Relaxed point defects in AgMg2InTe4 (I-42m)

Each is one defect in a periodic cell, named by the atoms that it adds and removes. Nearby atoms may have rearranged, and its site needn't be the most stable one. Unless it was free, the lattice is the bulk crystal's, which may come from another functional.

One Te vacancy (Ag6In6Mg12Te23, charge +2), relaxed in r2SCAN+rVV10:
47
Lattice="3.2419 -9.7258 -6.3592 3.2419 9.7258 -6.3592 9.7258 -3.2419 6.3592" pbc="T T T"
Mg 6.426 -3.27 -9.663
Mg 10.079 -0.49 -9.061
Mg 6.03 3.6 -9.096
Te 4.809 -4.815 -7.972
Te 4.809 1.496 -7.963
Te 7.962 -1.716 -7.944
In 6.946 -6.038 -6.78
Ag 9.697 -3.263 -6.389
Ag 3.267 -3.12 -6.367
In 6.491 0.007 -6.291
In 12.967 0.018 -6.292
Ag 9.747 3.252 -6.324
In 6.497 6.483 -6.284
Te 14.527 -4.856 -4.758
Te 11.299 -1.625 -4.789
Te 8.169 1.606 -4.773
Te 4.865 4.815 -4.762
Te 4.834 -1.582 -4.713
Te 8.135 -4.842 -4.648
Mg 9.769 -6.575 -3.187
Mg 12.865 -3.27 -3.221
Mg 6.418 -3.202 -3.164
Mg 9.745 -0.008 -3.154
Mg 3.197 0.06 -3.205
Mg 6.56 3.22 -3.236
Te 11.32 -11.271 -1.627
Te 8.094 -8.094 -1.575
Te 4.881 -4.866 -1.555
Te 11.304 -4.888 -1.621
Te 1.694 -1.631 -1.603
Te 8.103 -1.638 -1.629
Te 4.945 1.58 -1.625
Te 11.381 1.639 -1.635
Te 8.092 4.874 -1.625
Ag 12.571 6.103 -0.433
Ag 12.994 0.003 -0.065
In 9.714 -3.246 -0.013
Ag 6.598 0.005 -0.002
In 9.721 3.229 -0.044
Te 11.364 -1.6 1.538
Te 11.383 -8.032 1.557
Te 8.109 -4.852 1.601
Te 4.924 -1.588 1.57
Te 8.156 1.605 1.598
Mg 9.767 -0.042 3.133
Mg 9.735 -6.437 3.162
Mg 6.508 -3.247 3.17

One Te vacancy (Ag6In6Mg12Te23, charge +1, atomic moments summing to 0.6 μB), relaxed in r2SCAN+rVV10:
47
Lattice="3.2419 -9.7258 -6.3592 3.2419 9.7258 -6.3592 9.7258 -3.2419 6.3592" pbc="T T T"
Mg 6.299 -3.31 -9.63
Mg 10.046 -0.442 -9.058
Mg 6.049 3.609 -9.056
Te 7.949 -1.734 -7.96
Te 4.808 1.486 -7.967
Te 4.772 -4.834 -7.907
In 7.476 -5.509 -7.284
Ag 3.291 3.249 -6.408
Ag 9.517 -3.48 -6.329
Ag 3.273 -3.152 -6.308
In 6.487 -0.025 -6.296
In 12.945 -0.042 -6.271
In 6.456 6.478 -6.271
Te 14.528 -4.833 -4.803
Te 11.229 -1.718 -4.842
Te 8.198 1.59 -4.822
Te 4.838 -1.579 -4.687
Te 4.857 4.816 -4.718
Te 7.939 -5.013 -4.535
Mg 9.788 -6.506 -3.186
Mg 12.85 -3.28 -3.231
Mg 9.753 -0.035 -3.182
Mg 3.243 0.106 -3.171
Mg 6.533 3.095 -3.229
Mg 9.72 6.473 -3.19
Mg 6.472 -3.17 -3.149
Te 11.303 -11.265 -1.66
Te 8.145 -8.098 -1.567
Te 11.341 -4.885 -1.568
Te 1.695 -1.634 -1.632
Te 8.112 -1.591 -1.582
Te 4.949 1.543 -1.578
Te 11.382 1.62 -1.644
Te 8.075 4.832 -1.648
Te 4.889 -4.822 -1.534
Ag 12.577 6.121 -0.485
In 9.714 3.218 -0.057
Ag 6.54 -6.461 0.003
In 9.735 -3.219 -0.008
Ag 6.571 0.013 0.056
Te 11.356 -8.079 1.583
Te 8.112 -4.832 1.6
Te 4.884 -1.59 1.593
Te 11.37 -1.586 1.568
Te 8.154 1.627 1.614
Mg 9.725 -6.442 3.157
Mg 9.795 0.019 3.161

One Te vacancy (Ag6In6Mg12Te23, charge -1, atomic moments summing to 0.4 μB), relaxed in r2SCAN+rVV10:
47
Lattice="3.2419 -9.7258 -6.3592 3.2419 9.7258 -6.3592 9.7258 -3.2419 6.3592" pbc="T T T"
Mg 6.512 -3.306 -9.431
Te 8.155 -1.515 -8.047
Te 4.943 1.661 -8.004
Te 4.953 -4.949 -7.871
Ag 3.268 -3.326 -6.37
Ag 9.66 -3.235 -6.397
In 6.494 -0.017 -6.363
Ag 3.288 3.253 -6.39
In 6.068 -6.952 -5.899
Te 8.037 -4.915 -4.856
Te 4.881 -1.646 -4.76
Te 11.339 -1.63 -4.78
Te 4.886 4.872 -4.752
Te 14.602 -4.893 -4.683
Te 8.108 1.635 -4.745
Mg 6.14 -9.27 -3.324
Mg 3.646 -6.802 -3.273
Mg 9.699 -6.383 -3.227
Mg 6.57 -3.273 -3.209
Mg 9.728 -0.001 -3.178
Mg 3.356 0.069 -3.183
Mg 12.974 -3.202 -3.15
Mg 6.451 3.211 -3.124
Te 11.357 -11.277 -1.675
Te 8.096 -8.068 -1.65
Te 1.685 -1.609 -1.657
Te 4.888 -4.861 -1.626
Te 11.385 -4.874 -1.577
Te 8.101 -1.603 -1.571
Te 11.378 1.644 -1.628
Te 8.121 4.904 -1.635
Te 4.813 1.69 -1.535
Ag 12.622 6.153 -0.349
In 9.732 -9.685 -0.003
Ag 6.507 -6.467 0.014
In 3.286 -3.218 0.02
In 9.755 -3.229 0.005
Ag 6.423 0.017 -0.011
In 9.726 3.263 -0.014
Te 8.128 -4.845 1.638
Te 11.39 -1.594 1.595
Te 8.092 1.648 1.587
Te 11.52 -8.276 1.669
Te 4.694 -1.428 1.679
Mg 9.834 -6.54 3.129
Mg 6.426 -3.136 3.119
Mg 9.814 0.112 3.165

One Mg vacancy (Ag6In6Mg11Te24, charge -2), relaxed in r2SCAN+rVV10:
47
Lattice="3.2419 -9.7258 -6.3592 3.2419 9.7258 -6.3592 9.7258 -3.2419 6.3592" pbc="T T T"
Mg 6.496 -3.252 -9.541
Te 5.044 1.718 -8.135
Te 8.1 -1.61 -7.966
Te 4.869 -4.859 -7.939
Ag 3.356 3.127 -6.467
Ag 9.727 -3.219 -6.356
In 6.382 0.042 -6.422
In 6.421 -6.576 -6.288
Ag 3.365 -9.634 -6.242
Te 8.107 -4.86 -4.773
Te 4.865 -1.651 -4.756
Te 11.37 -1.62 -4.759
Te 8.104 1.617 -4.791
Te 4.866 4.869 -4.793
Te 14.597 -4.833 -4.741
Te 4.745 -7.916 -4.582
Mg 6.395 -9.669 -3.264
Mg 9.704 -6.475 -3.172
Mg 3.234 -0.041 -3.18
Mg 9.725 0 -3.207
Mg 6.481 3.239 -3.216
Mg 6.421 -3.335 -3.118
Mg 13.021 -3.168 -3.092
Te 4.675 -4.98 -1.789
Te 11.352 -11.338 -1.56
Te 8.075 -8.107 -1.617
Te 11.375 -4.881 -1.589
Te 1.592 -1.611 -1.574
Te 8.097 -1.643 -1.621
Te 4.858 1.619 -1.619
Te 11.37 1.609 -1.612
Te 8.109 4.858 -1.609
Ag 6.383 -6.373 -0.118
In 3.332 -3.3 -0.093
In 9.73 -3.255 0.005
Ag 6.479 -0.011 0.002
In 9.766 3.246 0.001
In 9.773 -9.607 0.062
Ag 12.858 -6.582 0.121
Te 8.079 -4.881 1.591
Te 4.844 -1.618 1.611
Te 11.375 -1.607 1.584
Te 8.115 1.621 1.609
Te 11.444 -8.27 1.781
Mg 9.796 -6.525 3.106
Mg 6.501 -3.211 3.191
Mg 9.74 -0.01 3.21

One Mg vacancy (Ag6In6Mg11Te24, charge -1, atomic moments summing to 0.6 μB), relaxed in r2SCAN+rVV10:
47
Lattice="3.2419 -9.7258 -6.3592 3.2419 9.7258 -6.3592 9.7258 -3.2419 6.3592" pbc="T T T"
Mg 6.504 -3.253 -9.552
Te 5.068 1.723 -8.162
Te 8.093 -1.605 -7.962
Te 4.872 -4.85 -7.95
Ag 3.361 3.117 -6.49
Ag 9.722 -3.226 -6.364
In 6.377 0.046 -6.403
Ag 3.336 -9.643 -6.28
In 6.419 -6.548 -6.285
Te 8.106 -4.855 -4.765
Te 4.856 -1.651 -4.754
Te 11.361 -1.634 -4.753
Te 8.101 1.627 -4.791
Te 4.861 4.848 -4.804
Te 14.604 -4.83 -4.746
Te 4.729 -7.952 -4.613
Mg 6.409 -9.666 -3.222
Mg 9.716 -6.478 -3.178
Mg 3.239 -0.026 -3.177
Mg 9.719 0 -3.204
Mg 6.471 3.237 -3.201
Mg 6.427 -3.323 -3.113
Mg 13.025 -3.18 -3.084
Te 4.664 -4.975 -1.798
Te 11.351 -11.338 -1.584
Te 8.09 -8.094 -1.595
Te 11.369 -4.881 -1.584
Te 1.611 -1.611 -1.564
Te 8.1 -1.644 -1.617
Te 4.848 1.623 -1.597
Te 11.367 1.602 -1.608
Te 8.105 4.857 -1.607
Ag 6.372 -6.382 -0.125
In 3.338 -3.303 -0.055
In 9.729 -3.253 0.019
Ag 6.483 -0.014 -0.008
In 9.759 3.248 0.013
In 9.779 -9.644 0.079
Ag 12.874 -6.573 0.085
Te 8.071 -4.896 1.582
Te 4.848 -1.6 1.617
Te 11.386 -1.602 1.576
Te 8.111 1.615 1.602
Te 11.466 -8.234 1.761
Mg 9.779 -6.517 3.15
Mg 6.49 -3.221 3.19
Mg 9.747 -0.002 3.197

One In vacancy (Ag6In5Mg12Te24, charge -3), relaxed in r2SCAN+rVV10:
47
Lattice="3.2419 -9.7258 -6.3592 3.2419 9.7258 -6.3592 9.7258 -3.2419 6.3592" pbc="T T T"
Ag 6.469 0.004 -12.644
Mg 6.65 -3.179 -9.457
Mg 9.636 -0.144 -9.472
Mg 6.337 3.172 -9.456
Te 4.873 -4.836 -7.971
Te 7.952 -1.464 -7.856
Te 5.018 1.465 -7.86
Ag 9.602 -3.155 -6.495
Ag 3.358 3.13 -6.479
In 6.483 -6.494 -6.363
In 6.493 6.418 -6.36
In 12.91 0.016 -6.337
Ag 3.349 -3.127 -6.242
Ag 9.634 3.137 -6.21
Te 5.019 -1.456 -4.87
Te 7.946 1.448 -4.885
Te 8.093 -4.841 -4.751
Te 11.291 -1.63 -4.764
Te 4.869 -8.083 -4.714
Te 14.581 -4.869 -4.678
Te 4.866 4.816 -4.746
Mg 6.326 -3.174 -3.269
Mg 3.322 -0.148 -3.257
Mg 9.641 0.132 -3.276
Mg 6.624 3.143 -3.279
Mg 9.71 -6.464 -3.176
Mg 12.972 3.22 -3.165
Mg 9.715 6.465 -3.184
Mg 13.029 -3.071 -3.105
Te 8.116 -1.644 -1.661
Te 4.846 1.63 -1.652
Te 11.335 -11.342 -1.595
Te 8.068 -8.107 -1.633
Te 4.875 -4.91 -1.615
Te 11.374 -4.852 -1.624
Te 1.61 -1.623 -1.571
Te 11.358 1.589 -1.58
Te 8.085 4.863 -1.587
Ag 6.501 0.007 -0.07
In 9.746 -3.221 -0.019
In 9.768 3.275 0.001
Te 11.362 -8.08 1.567
Te 8.113 -4.875 1.592
Te 4.882 -1.618 1.575
Te 11.378 -1.626 1.621
Te 8.108 1.625 1.598
Mg 9.753 0.002 3.186

One In vacancy (Ag6In5Mg12Te24, charge -2, atomic moments summing to 0.6 μB), relaxed in r2SCAN+rVV10:
47
Lattice="3.2419 -9.7258 -6.3592 3.2419 9.7258 -6.3592 9.7258 -3.2419 6.3592" pbc="T T T"
Ag 6.473 0.006 -12.667
Mg 6.594 -3.186 -9.475
Mg 9.665 -0.09 -9.49
Mg 6.432 3.175 -9.474
Te 4.862 -4.825 -7.958
Te 7.944 -1.438 -7.881
Te 4.99 1.47 -7.899
Ag 9.618 -3.141 -6.459
In 6.498 -6.481 -6.379
Ag 3.343 3.137 -6.416
In 6.493 6.434 -6.361
In 12.938 0.022 -6.343
Ag 3.33 -3.132 -6.226
Ag 9.624 3.14 -6.216
Te 5.011 -1.446 -4.883
Te 7.938 1.435 -4.898
Te 8.093 -4.826 -4.758
Te 11.304 -1.613 -4.76
Te 4.886 -8.092 -4.743
Te 14.583 -4.873 -4.715
Te 4.878 4.824 -4.733
Mg 6.35 -3.153 -3.269
Mg 9.633 0.121 -3.269
Mg 6.618 3.131 -3.269
Mg 9.703 -6.469 -3.185
Mg 3.321 -0.141 -3.244
Mg 12.98 3.225 -3.164
Mg 9.721 6.471 -3.18
Mg 12.994 -3.16 -3.136
Te 11.343 -11.338 -1.599
Te 8.076 -8.095 -1.613
Te 4.894 -4.888 -1.608
Te 11.358 -4.877 -1.607
Te 1.612 -1.623 -1.574
Te 8.114 -1.638 -1.65
Te 4.852 1.626 -1.648
Te 11.369 1.571 -1.583
Te 8.072 4.873 -1.587
Ag 6.485 -0.005 -0.061
In 9.727 -3.233 -0.012
In 9.746 3.251 0.004
Te 11.381 -8.098 1.603
Te 8.103 -4.886 1.6
Te 4.875 -1.621 1.59
Te 11.371 -1.645 1.623
Te 8.097 1.612 1.598
Mg 9.757 0.007 3.186

One interstitial Te atom (Ag6In6Mg12Te25, charge -2), loosely relaxed in r2SCAN+rVV10:
49
Lattice="3.2419 -9.7258 -6.3592 3.2419 9.7258 -6.3592 9.7258 -3.2419 6.3592" pbc="T T T"
Mg 6.199 -3.108 -9.619
Mg 6.477 3.172 -9.578
Mg 9.749 -0.052 -9.419
Te 8.065 -1.705 -7.959
Te 4.828 1.554 -8.001
Te 5.253 -5.076 -7.657
In 6.511 -0.003 -6.383
In 6.37 6.402 -6.365
Ag 9.681 -3.234 -6.255
In 12.969 -0.047 -6.289
In 6.876 -6.661 -6.166
Te 14.973 -4.456 -5.25
Te 4.868 -1.649 -4.828
Te 8.132 1.64 -4.771
Te 5.002 -8.144 -4.69
Te 11.398 -1.689 -4.655
Te 4.725 4.859 -4.71
Te 8.346 -4.966 -4.517
Mg 3.2 0.051 -3.375
Mg 6.454 -3.36 -3.266
Mg 13.074 -3.535 -3.226
Mg 9.742 0.002 -3.15
Mg 12.908 3.238 -3.189
Mg 6.498 3.292 -3.183
Mg 10.131 -6.595 -3.068
Te 13.011 -6.408 -3.121
Mg 9.666 6.506 -3.013
Te 1.722 -1.648 -1.772
Te 7.987 -1.642 -1.756
Te 4.891 1.522 -1.778
Te 11.367 -11.132 -1.735
Te 8.197 -8.098 -1.584
Te 4.821 -4.912 -1.612
Te 11.311 1.653 -1.558
Te 8.069 4.85 -1.489
Te 11.112 -4.525 -1.226
Ag 0.366 0.376 -0.42
Ag 6.127 -0.36 -0.217
Ag 12.978 -6.53 -0.132
Ag 6.533 -6.48 -0.024
Ag 12.928 -0.067 -0.024
In 9.462 -2.948 0.231
In 9.711 3.252 0.257
Te 7.734 1.29 1.208
Te 11.363 -8.087 1.605
Te 7.965 -4.816 1.719
Te 4.737 -1.758 1.661
Te 11.208 -1.386 1.757
Mg 9.658 0.468 3.196

One interstitial Te atom (Ag6In6Mg12Te25, charge -1, atomic moments summing to 0.6 μB), loosely relaxed in r2SCAN+rVV10:
49
Lattice="3.2419 -9.7258 -6.3592 3.2419 9.7258 -6.3592 9.7258 -3.2419 6.3592" pbc="T T T"
Mg 6.35 -3.13 -9.631
Mg 6.456 3.211 -9.542
Mg 9.769 -0.057 -9.387
Te 4.817 1.573 -7.994
Te 8.083 -1.708 -7.937
Te 5.246 -5.086 -7.628
In 6.466 -0.034 -6.391
Ag 9.746 3.189 -6.368
In 12.967 -0.022 -6.311
In 6.426 6.426 -6.343
Ag 9.633 -3.308 -6.237
In 6.75 -6.757 -6.095
Te 14.862 -4.559 -5.408
Te 4.837 -1.674 -4.821
Te 8.081 1.599 -4.773
Te 4.739 4.844 -4.767
Te 11.365 -1.691 -4.733
Te 4.886 -8.234 -4.624
Te 8.253 -4.998 -4.528
Mg 13.051 -3.394 -3.261
Mg 3.212 0.025 -3.33
Mg 6.439 -3.335 -3.23
Mg 9.697 -0.059 -3.195
Mg 6.429 3.242 -3.206
Mg 12.924 3.215 -3.198
Mg 10.117 -6.473 -3.042
Te 13.314 -6.15 -3.049
Mg 9.654 6.52 -3.023
Te 11.368 -11.112 -1.758
Te 1.712 -1.673 -1.74
Te 7.99 -1.648 -1.689
Te 4.87 1.512 -1.699
Te 8.208 -8.066 -1.6
Te 4.835 -4.914 -1.585
Te 11.321 1.565 -1.643
Te 7.986 4.858 -1.575
Te 11.124 -4.523 -1.245
Ag 0.355 0.39 -0.471
Ag 12.962 -6.526 -0.199
Ag 6.294 -0.2 -0.09
Ag 12.887 -0.097 -0.005
In 9.702 3.235 -0.011
In 9.424 -3.035 0.274
Te 7.906 1.456 1.349
Te 11.377 -8.081 1.583
Te 4.785 -1.69 1.652
Te 7.924 -4.872 1.755
Te 11.205 -1.451 1.756
Mg 9.792 0.471 3.236

One interstitial Ag atom (Ag7In6Mg12Te24, charge +1), relaxed in r2SCAN+rVV10:
49
Lattice="3.2419 -9.7258 -6.3592 3.2419 9.7258 -6.3592 9.7258 -3.2419 6.3592" pbc="T T T"
Mg 6.537 -3.259 -9.548
Mg 9.727 -0.018 -9.482
Te 4.976 -4.972 -7.96
Te 4.87 1.635 -7.971
Te 8.085 -1.627 -7.943
Ag 3.262 3.234 -6.361
Ag 9.714 3.227 -6.36
Ag 9.72 -3.216 -6.347
In 6.466 0.003 -6.345
In 6.566 -6.574 -6.223
Te 14.61 -4.843 -4.789
Te 4.817 -1.647 -4.8
Te 11.345 -1.594 -4.772
Te 8.099 1.621 -4.755
Te 4.874 4.851 -4.77
Te 4.85 -8.116 -4.675
Te 8.121 -4.823 -4.73
Mg 9.695 -6.475 -3.171
Mg 3.223 -6.429 -3.17
Mg 6.451 -3.217 -3.178
Mg 12.96 -3.177 -3.188
Mg 3.243 -0.035 -3.168
Mg 9.726 0.009 -3.193
Mg 6.482 3.239 -3.188
Mg 9.713 6.469 -3.157
Ag 12.971 -6.486 -3.119
Te 11.327 -11.354 -1.59
Te 8.111 -8.097 -1.594
Te 4.882 -4.857 -1.595
Te 11.249 -4.741 -1.607
Te 1.619 -1.637 -1.586
Te 8.108 -1.609 -1.607
Te 4.865 1.616 -1.606
Te 11.388 1.595 -1.631
Te 8.065 4.875 -1.593
Ag 12.988 -6.466 -0.207
Ag 6.389 -0.096 -0.064
Ag 0.1 0.097 -0.068
In 9.742 3.234 -0.106
In 9.742 -9.693 0.018
In 3.266 -3.245 0.013
In 9.638 -3.166 0.132
Te 11.411 -8.045 1.539
Te 8.071 -4.896 1.635
Te 4.858 -1.622 1.649
Te 11.385 -1.604 1.624
Te 8.095 1.594 1.569
Mg 9.765 -6.496 3.157
Mg 9.733 -0.052 3.203

One interstitial In atom (Ag6In7Mg12Te24, charge +3), relaxed in r2SCAN+rVV10:
49
Lattice="3.2419 -9.7258 -6.3592 3.2419 9.7258 -6.3592 9.7258 -3.2419 6.3592" pbc="T T T"
Mg 6.706 -3.275 -9.564
Mg 9.727 -0.028 -9.465
Te 5.014 -5.009 -8.028
Te 4.896 1.669 -7.975
Te 8.084 -1.605 -7.917
Ag 9.729 -3.204 -6.375
Ag 3.266 3.233 -6.38
Ag 9.678 3.209 -6.362
In 6.454 0.023 -6.334
In 6.598 -6.665 -6.094
Te 8.08 -4.754 -4.771
Te 4.801 -1.642 -4.811
Te 11.318 -1.562 -4.822
Te 4.908 4.815 -4.811
Te 14.572 -4.894 -4.748
Te 8.088 1.619 -4.744
Te 4.799 -8.128 -4.618
Mg 3.224 -6.362 -3.15
Mg 9.546 -6.436 -3.195
Mg 6.428 -3.182 -3.158
Mg 12.955 -3.012 -3.212
Mg 9.726 0.019 -3.216
Mg 6.473 3.221 -3.195
Mg 9.697 6.447 -3.173
Mg 3.233 -0.085 -3.118
In 12.978 -6.481 -3.014
Te 11.227 -4.698 -1.678
Te 11.434 1.563 -1.675
Te 11.289 -11.403 -1.558
Te 8.088 -8.086 -1.593
Te 4.905 -4.84 -1.586
Te 8.147 -1.604 -1.594
Te 4.842 1.631 -1.584
Te 8.03 4.878 -1.608
Te 1.599 -1.662 -1.535
In 9.762 3.22 -0.27
Ag 13.005 -6.456 -0.205
Ag 6.354 -0.137 -0.117
Ag 0.14 0.135 -0.093
In 9.736 -9.664 0.001
In 3.306 -3.243 0.025
In 9.548 -3.126 0.254
Te 11.431 -8.028 1.496
Te 8.048 -4.951 1.648
Te 11.448 -1.647 1.602
Te 8.15 1.628 1.615
Te 4.872 -1.604 1.668
Mg 9.807 -6.493 3.143
Mg 9.752 -0.228 3.214

Te in place of one Ag atom (Ag5In6Mg12Te25, charge +1), loosely relaxed in r2SCAN+rVV10:
48
Lattice="3.2419 -9.7258 -6.3592 3.2419 9.7258 -6.3592 9.7258 -3.2419 6.3592" pbc="T T T"
Mg 6.368 -3.216 -9.609
Mg 9.722 -0.119 -9.48
Mg 6.344 3.228 -9.487
Te 8.043 -1.684 -7.99
Te 4.808 1.542 -7.979
Te 4.845 -4.822 -7.927
In 6.664 -6.294 -6.424
Ag 9.745 -3.202 -6.4
In 6.487 -0.021 -6.372
Ag 3.239 -3.197 -6.323
Ag 9.698 3.237 -6.309
In 12.813 0.078 -6.213
In 6.548 6.29 -6.202
Te 14.58 -4.84 -4.86
Te 8.095 1.595 -4.754
Te 5.045 -7.919 -4.699
Te 8.19 -4.771 -4.687
Te 11.298 -1.659 -4.694
Te 4.861 -1.598 -4.743
Te 4.782 4.775 -4.706
Mg 9.716 -6.519 -3.152
Mg 12.958 -3.362 -3.212
Mg 6.442 -3.236 -3.163
Mg 3.271 0.078 -3.201
Mg 6.473 3.187 -3.17
Mg 12.874 3.186 -3.161
Mg 9.675 6.404 -3.151
Mg 9.671 -0.028 -3.144
Te 11.143 -11.111 -1.707
Te 1.873 -1.853 -1.717
Te 8.022 -8.107 -1.6
Te 4.85 -4.944 -1.623
Te 11.318 -4.899 -1.581
Te 8.058 -1.647 -1.574
Te 11.291 1.59 -1.582
Te 8.056 4.822 -1.593
Te 4.891 1.595 -1.547
Te 0.604 0.562 -0.61
Ag 12.955 -0.035 -0.053
In 9.707 -3.259 -0.004
In 9.683 3.225 0.042
Ag 6.499 -0.033 0.052
Te 11.333 -8.077 1.611
Te 8.09 -4.868 1.632
Te 4.864 -1.659 1.62
Te 11.336 -1.627 1.58
Te 8.078 1.594 1.631
Mg 9.797 0.037 3.157

Te in place of one Mg atom (Ag6In6Mg11Te25, charge +2), relaxed in r2SCAN+rVV10:
48
Lattice="3.2419 -9.7258 -6.3592 3.2419 9.7258 -6.3592 9.7258 -3.2419 6.3592" pbc="T T T"
Te 6.465 3.22 -9.552
Mg 6.46 -3.241 -9.543
Mg 9.769 -0.044 -9.472
Te 4.842 -4.862 -7.982
Te 8.115 -1.655 -7.967
Te 4.753 1.534 -7.806
In 6.563 -6.399 -6.438
Ag 3.304 -3.173 -6.428
In 12.908 -0.087 -6.445
Ag 9.737 -3.261 -6.349
In 6.582 -0.078 -6.281
Ag 9.793 3.184 -6.284
In 6.397 6.543 -6.256
Te 4.943 -8.23 -4.913
Te 14.604 -4.865 -4.774
Te 11.326 -1.615 -4.754
Te 8.117 -4.856 -4.734
Te 4.834 -1.612 -4.737
Te 8.111 1.637 -4.729
Te 4.842 4.841 -4.721
Mg 12.933 -3.289 -3.259
Mg 9.761 -6.488 -3.2
Mg 6.504 -3.213 -3.222
Mg 3.247 0.044 -3.18
Mg 9.706 -0.01 -3.164
Mg 9.708 6.462 -3.185
Mg 6.487 3.242 -3.147
Mg 12.916 3.27 -3.125
Te 11.361 -11.361 -1.645
Te 8.11 -8.076 -1.62
Te 11.346 -4.849 -1.606
Te 1.646 -1.62 -1.632
Te 8.079 -1.629 -1.595
Te 4.885 1.599 -1.589
Te 11.336 1.607 -1.613
Te 8.102 4.867 -1.597
Te 4.944 -4.82 -1.445
Ag 12.925 6.424 -0.075
In 9.724 -3.227 -0.008
Ag 6.514 0.009 0.011
In 9.722 3.242 -0.011
Ag 12.906 0.059 0.054
Te 11.277 -7.975 1.435
Te 8.114 -4.858 1.598
Te 4.886 -1.597 1.595
Te 11.347 -1.62 1.597
Te 8.116 1.623 1.592
Mg 9.723 0.005 3.147

Te in place of one Mg atom (Ag6In6Mg11Te25, charge +1, atomic moments summing to 0.6 μB), relaxed in r2SCAN+rVV10:
48
Lattice="3.2419 -9.7258 -6.3592 3.2419 9.7258 -6.3592 9.7258 -3.2419 6.3592" pbc="T T T"
Te 6.073 2.809 -9.934
Mg 6.484 -3.224 -9.54
Mg 9.777 -0.069 -9.487
Te 4.874 -4.859 -7.978
Te 8.113 -1.636 -7.939
Te 4.696 1.511 -7.684
In 6.596 -6.402 -6.419
Ag 3.353 -3.123 -6.447
Ag 9.773 -3.216 -6.323
In 6.591 -0.053 -6.235
Ag 3.17 3.356 -6.198
Te 5.062 -8.3 -4.975
Te 14.616 -4.829 -4.752
Te 8.128 -4.812 -4.737
Te 4.876 -1.625 -4.698
Te 11.387 -1.582 -4.737
Te 8.172 1.642 -4.709
Te 4.903 4.895 -4.709
Mg 9.725 -6.488 -3.211
Mg 12.956 -3.265 -3.183
Mg 3.256 0.027 -3.165
Mg 6.521 3.256 -3.165
Mg 6.449 -3.293 -3.126
Mg 9.738 -0.022 -3.137
Mg 12.9 3.292 -3.12
Te 11.344 -11.319 -1.59
Te 8.06 -8.056 -1.639
Te 4.809 -4.959 -1.613
Te 11.32 -4.865 -1.616
Te 1.664 -1.65 -1.636
Te 8.09 -1.643 -1.6
Te 4.917 1.618 -1.612
Te 11.345 1.62 -1.575
Te 8.114 4.891 -1.585
In 9.671 -9.687 -0.063
Ag 6.482 -6.45 0.016
In 3.277 -3.259 -0.004
In 9.724 -3.237 0.005
Ag 6.522 0.002 0.005
In 9.73 3.271 0.016
Te 11.256 -7.872 1.431
Te 8.083 -4.844 1.602
Te 4.898 -1.614 1.583
Te 11.33 -1.63 1.637
Te 8.117 1.628 1.602
Mg 6.484 -3.219 3.191
Mg 9.715 0.009 3.182
Ag 9.71 -3.309 6.259

Ag in place of one Te atom (Ag7In6Mg12Te23, charge +1), relaxed in r2SCAN+rVV10:
48
Lattice="3.2419 -9.7258 -6.3592 3.2419 9.7258 -6.3592 9.7258 -3.2419 6.3592" pbc="T T T"
Mg 6.493 -3.364 -9.425
Te 8.095 -1.538 -8.049
Te 4.922 1.651 -8.044
Te 4.898 -4.999 -7.815
Ag 9.745 -3.148 -6.477
Ag 3.305 -3.222 -6.41
In 6.501 0.047 -6.365
In 13.01 -0.073 -6.301
In 6.374 6.487 -6.267
In 6.276 -6.718 -6.011
Te 8.143 -4.81 -4.815
Te 4.874 -1.575 -4.783
Te 11.314 -1.624 -4.754
Te 8.111 1.697 -4.78
Te 4.819 4.774 -4.731
Te 14.57 -4.974 -4.643
Ag 6.126 -6.826 -3.316
Mg 6.476 -9.655 -3.249
Mg 3.277 -6.453 -3.229
Mg 9.798 -6.39 -3.231
Mg 12.969 -3.225 -3.183
Mg 6.569 -3.146 -3.245
Mg 3.273 0.037 -3.176
Mg 9.71 0.051 -3.198
Mg 9.678 6.446 -3.224
Mg 6.432 3.188 -3.088
Te 11.324 -11.363 -1.653
Te 8.2 -8.116 -1.668
Te 4.843 -4.739 -1.684
Te 1.633 -1.649 -1.653
Te 11.383 -4.835 -1.585
Te 8.127 -1.576 -1.596
Te 11.368 1.614 -1.617
Te 8.101 4.839 -1.595
Te 4.75 1.635 -1.469
Ag 12.556 6.052 -0.322
Ag 6.443 -6.494 -0.201
Ag 12.965 -0.057 -0.051
In 9.721 -3.237 0.002
Ag 6.48 0.014 -0.034
In 9.716 3.192 0.008
Te 8.053 -4.899 1.53
Te 11.399 -8.096 1.551
Te 4.826 -1.591 1.573
Te 11.354 -1.623 1.601
Te 8.098 1.587 1.619
Mg 9.7 -6.503 3.124
Mg 9.771 0.014 3.192

Ag in place of one Te atom (Ag7In6Mg12Te23, charge +3), relaxed in r2SCAN+rVV10:
48
Lattice="3.2419 -9.7258 -6.3592 3.2419 9.7258 -6.3592 9.7258 -3.2419 6.3592" pbc="T T T"
Mg 6.327 -3.383 -9.684
Mg 10.012 -0.585 -9.012
Mg 5.942 3.587 -9.048
Te 4.736 -4.9 -7.954
Te 7.846 -1.782 -7.978
Te 4.772 1.423 -8.021
In 6.906 -6.085 -6.824
Ag 9.857 -3.055 -6.609
Ag 9.674 3.185 -6.376
In 6.437 -0.018 -6.317
In 13.071 -0.072 -6.174
In 6.361 6.573 -6.164
Te 14.51 -4.902 -4.78
Te 8.223 -4.753 -4.78
Te 11.293 -1.635 -4.753
Te 8.126 1.565 -4.81
Te 4.795 4.742 -4.795
Te 4.764 -1.565 -4.743
Mg 9.823 -6.646 -3.259
Mg 6.52 3.183 -3.272
Mg 12.826 -3.367 -3.242
Mg 6.374 -3.129 -3.222
Mg 9.703 -0.01 -3.161
Mg 3.139 0.059 -3.208
Mg 9.697 6.423 -3.213
Ag 7.06 -5.908 -2.617
Te 11.265 -11.317 -1.651
Te 8.079 -1.662 -1.65
Te 11.369 1.609 -1.673
Te 8.064 4.806 -1.651
Te 8.169 -8.237 -1.574
Te 11.253 -4.946 -1.634
Te 1.64 -1.645 -1.622
Te 4.921 1.541 -1.649
Te 4.753 -4.762 -1.548
Ag 12.542 6.1 -0.434
Ag 12.967 -0.067 -0.146
In 9.725 3.188 -0.072
Ag 12.988 -6.368 -0.047
In 9.68 -3.278 -0.032
Ag 6.556 -0.035 -0.036
Te 8.046 -4.888 1.546
Te 11.333 -1.628 1.498
Te 8.164 1.533 1.536
Te 11.405 -8.016 1.572
Te 4.895 -1.575 1.591
Mg 9.684 -6.445 3.129
Mg 9.729 -0.111 3.112
